Relaxed surfaces of Cs3BiO3 (P213)

Miller indices refer to the conventional cell with roughly a = 9.3 Å. A slab's termination, or an adsorbate's site, needn't be the most stable one. Unless it was free, the lattice is the bulk crystal's, which may come from another functional.

A (110) slab (8 Bi, 24 Cs and 24 O atoms), relaxed in r2SCAN:
56
Lattice="9.2659 0 0 0 13.1039 0 0 0 29.0317" pbc="T T F"
O 6.475 1.981 8.594
Cs 8.837 0.576 9.338
Cs 2.493 3.244 9.394
Bi 6.949 9.879 9.507
O 4.902 10.077 9.506
O 8.977 3.626 9.6
Cs 4.46 7.099 9.586
Bi 6.912 3.555 9.771
Cs 2.211 10.426 9.807
Cs 0.157 6.537 9.914
Cs 4.941 0.08 9.952
O 6.994 8.201 10.725
O 7.402 11.311 10.918
O 2.199 0.988 11.138
O 2.822 5.259 11.389
O 2.341 8.297 11.536
O 6.877 2.497 11.564
Cs 0.326 3.305 12.518
Cs 4.935 9.9 12.583
Bi 2.402 6.675 12.816
Cs 4.349 2.964 12.947
Cs 6.797 6.31 12.865
Cs 8.947 9.458 12.863
Bi 2.267 12.99 12.877
Cs 7.143 0.114 13.037
O 0.378 6.372 13.013
O 4.308 12.852 13.1
O 1.929 1.359 14.274
O 6.561 8.468 14.758
O 8.941 10.08 15.932
O 5.011 3.456 16.019
Cs 2.51 9.714 15.994
Cs 8.982 6.864 16.085
Cs 4.314 0.37 16.168
Bi 7.035 3.153 16.216
Cs 2.164 3.518 16.166
Bi 6.9 9.941 16.155
Cs 0.302 13.032 16.449
Cs 4.959 6.522 16.514
O 6.974 1.531 17.496
O 2.244 7.331 17.468
O 7.455 4.569 17.643
O 6.832 8.839 17.894
O 2.769 11.621 18.114
O 2.361 1.627 18.307
Cs 4.79 3.291 19.117
Cs 0.308 9.748 19.08
Cs 6.844 12.506 19.224
Bi 2.28 6.273 19.261
Cs 9.093 2.729 19.446
O 4.344 6.202 19.431
O 0.269 12.855 19.526
Bi 2.316 13.053 19.525
Cs 7.126 6.583 19.638
Cs 4.204 9.252 19.694
O 1.842 7.847 20.438

A (111) slab (8 Bi, 24 Cs and 24 O atoms), relaxed in r2SCAN with the first 24 atoms held:
56
Lattice="13.1039 0 0 6.5519 11.3483 0 0 0 27.4604" pbc="T T F"
O 4.95 1.277 11.882
O 9.523 3.648 11.882
O 5.183 6.423 11.882
Cs 12.742 3.574 12.15
Cs 16.742 9.248 12.15
Cs 9.828 9.875 12.15
O 10.935 0.9 12.309
O 1.864 1.428 12.309
O 6.857 9.02 12.309
Cs 6.552 3.783 12.741
Cs 16.146 5.539 13.54
Cs 9.828 5.944 13.54
Cs 13.337 11.214 13.54
Cs 0 0 13.921
Cs 3.688 1.653 14.804
Cs 9.828 2.368 14.804
Cs 6.14 7.327 14.804
O 11.997 4.725 14.926
O 16.118 8.027 14.926
O 11.197 9.945 14.926
O 6.814 2.001 15.423
O 4.878 4.447 15.423
O 7.964 4.9 15.423
Cs 13.104 7.566 15.477
Cs 13.461 3.37 8.39
Cs 9.292 9.354 8.39
Cs 16.559 9.972 8.39
Cs 10.249 5.319 9.549
Cs 16.478 6.216 9.549
Cs 12.586 11.162 9.549
O 3.022 0.457 9.55
O 11.197 2.388 9.55
O 5.437 8.503 9.55
O 13.315 5.729 9.715
O 11.408 8.301 9.715
O 14.589 8.667 9.715
Cs 0 0 10.319
Bi 13.104 7.566 10.643
Bi 9.735 1.84 10.936
Bi 3.278 1.998 10.936
Bi 6.643 7.51 10.936
Bi 13.352 3.781 16.196
Bi 9.702 9.243 16.196
Bi 16.258 9.673 16.196
Bi 6.552 3.783 16.432
O 11.991 2.457 16.915
O 18.084 9.156 16.915
O 9.237 11.084 16.915
Cs 10.339 5.265 17.538
Cs 16.479 6.321 17.538
Cs 12.494 11.11 17.538
O 13.397 5.307 17.575
O 11.001 8.442 17.575
O 14.914 8.949 17.575
Cs 0 0 18.095
Cs 13.104 7.566 19.216

A (221) slab (16 Bi, 48 Cs and 48 O atoms), relaxed in r2SCAN with the first 53 atoms held:
112
Lattice="13.1039 0 0 6.5519 19.6558 0 0 0 30.7188" pbc="T T F"
O 18.287 17.715 12.641
Cs 13.104 11.057 12.702
Cs 6.785 3.12 12.933
O 11.997 8.173 12.944
Bi 16.38 13.194 12.924
Bi 9.738 13.044 12.967
Cs 13.104 3.354 13.263
O 7.964 8.478 13.375
O 9.523 15.045 13.396
Cs 9.828 5.872 13.469
O 4.878 8.041 13.499
Cs 3.688 5.185 13.663
Cs 12.742 15.047 13.675
O 4.95 12.763 14.042
O 6.814 5.688 14.164
Cs 6.552 15.408 14.186
O 14.968 13.025 14.412
Cs 9.828 17.705 14.367
Bi 13.194 7.584 14.511
Cs 16.146 17.316 14.477
O 4.645 2.277 14.612
Bi 6.552 7.674 14.639
O 10.935 12.517 14.556
Cs 16.38 10.19 15.049
O 9.566 0.432 15.134
Cs 10.19 9.587 15.219
Cs 19.243 19.381 15.207
O 13.409 9.411 15.435
O 11.735 6.795 15.73
Cs 6.552 0.137 15.79
Bi 9.828 2.274 16.013
Cs 6.785 11.856 16.022
O 11.997 16.909 16.033
Bi 3.186 2.124 16.055
Cs 13.104 12.09 16.352
O 2.971 4.125 16.485
O 7.964 17.214 16.464
Cs 9.828 14.608 16.557
O 17.982 16.777 16.587
Cs 6.19 4.127 16.763
Cs 16.792 13.921 16.752
O 11.502 1.843 17.13
Cs 13.104 4.489 17.275
O 6.814 14.424 17.253
O 8.416 2.105 17.501
Cs 3.276 6.785 17.456
O 4.383 1.597 17.645
Cs 9.595 6.396 17.566
Bi 13.194 16.32 17.6
O 4.645 11.013 17.7
Bi 6.552 16.41 17.727
Cs 16.38 18.926 18.137
O 9.566 9.167 18.222
Cs 9.945 0.742 8.265
Cs 9.303 19.516 8.55
O 10.655 3.589 8.585
Cs 6.049 1.902 9.097
O 3.097 2.458 9.092
Cs 13.07 2.386 9.63
Bi 3.287 4.394 9.773
O 18.464 19.106 9.839
Bi 9.488 4.154 10.141
Cs 13.453 13.898 10.084
O 14.527 19.391 10.15
O 9.584 6.216 10.331
Cs 16.409 17 10.336
O 11.359 18.94 10.258
Cs 12.513 6.128 10.463
Cs 10.242 16.017 10.696
O 13.326 16.504 10.843
O 4.957 4.048 10.939
Cs 6.625 6.55 11.14
O 1.837 4.362 11.236
Cs 9.846 8.896 11.308
Bi 13.077 18.503 11.318
Bi 6.603 18.497 11.373
O 11.222 13.269 11.519
O 10.912 3.76 11.601
Cs 15.934 8.558 11.707
O 16.149 11.318 12.046
Cs 3.26 1.463 12.074
Cs 10.182 0.865 12.223
O 0.314 0.668 12.274
Cs 6.073 10.735 12.295
O 13.421 18.233 18.371
Cs 12.678 8.572 18.471
Cs 10.293 18.066 18.47
O 11.702 15.54 18.726
O 5.611 6.027 18.843
Cs 6.54 8.908 18.787
Cs 0.451 1.1 18.951
Bi 9.671 11.116 18.952
Bi 16.222 10.702 19.079
O 15.586 12.639 19.133
Cs 6.491 1.165 19.445
O 14.509 6.152 19.509
O 11.398 5.86 19.653
Cs 3.295 3.735 19.774
Cs 10.216 3.218 19.868
O 11.465 10.872 19.875
Cs 5.981 12.836 19.876
O 13.163 3.422 20.14
Cs 13.013 13.248 20.363
O 8.299 10.859 20.461
Bi 6.669 5.537 20.582
O 4.375 10.471 20.687
Bi 13.076 5.396 20.775
Cs 9.817 8.283 21.178
O 6.832 7.442 21.342
Cs 3.677 7.396 21.481
O 5.06 4.848 21.584
Cs 6.498 9.975 22.437

A (100) slab (8 Bi, 24 Cs and 24 O atoms), relaxed in r2SCAN:
56
Lattice="9.2659 0 0 0 9.2659 0 0 0 34.4001" pbc="T T F"
Cs 4.019 9.145 8.158
Cs 4.991 4.912 8.256
O 2.747 6.58 8.378
O 4.899 2.34 9.81
Bi 6.945 2.324 10.145
Cs 2.029 2.55 10.148
O 7.194 4.358 10.295
O 2.109 8.959 10.339
Bi 2.458 6.92 10.352
Cs 7.278 7.075 10.642
O 4.5 7.002 10.758
O 6.977 1.907 12.165
Cs 4.36 0.356 12.307
Cs 4.849 4.392 12.358
Cs 0.284 0.282 12.797
Cs 8.94 4.327 12.885
O 2.3 2.76 12.968
O 8.847 7.018 14.41
Cs 2.431 6.81 14.701
Bi 6.83 7.015 14.828
O 2.675 0.372 14.948
O 6.534 4.977 14.867
Cs 6.759 2.137 15.029
Bi 2.337 2.4 14.993
O 0.304 2.358 15.315
O 6.909 7.346 16.858
Cs 0.253 8.98 16.908
Cs 8.973 4.898 16.95
Cs 4.341 9.001 17.45
Cs 4.886 4.918 17.492
O 2.276 6.552 17.542
O 4.937 2.275 19.086
Bi 6.97 2.233 19.408
Cs 2.126 2.496 19.371
O 7.308 4.261 19.452
O 1.901 8.921 19.533
Bi 2.197 6.884 19.572
Cs 7.064 7.089 19.699
O 4.214 6.881 19.99
O 6.933 1.873 21.432
Cs 4.307 0.306 21.515
Cs 4.917 4.351 21.603
Cs 0.216 0.241 22.042
Cs 8.993 4.277 22.094
O 2.344 2.726 22.235
O 9.133 6.897 23.642
Cs 2.646 6.824 23.758
Bi 7.091 6.979 24.048
O 2.561 0.275 24.105
O 6.742 4.94 24.061
Cs 6.661 2.083 24.252
Bi 2.312 2.309 24.255
O 0.266 2.293 24.59
O 7.38 7.318 26.022
Cs 0.359 8.987 26.144
Cs 8.652 4.754 26.243
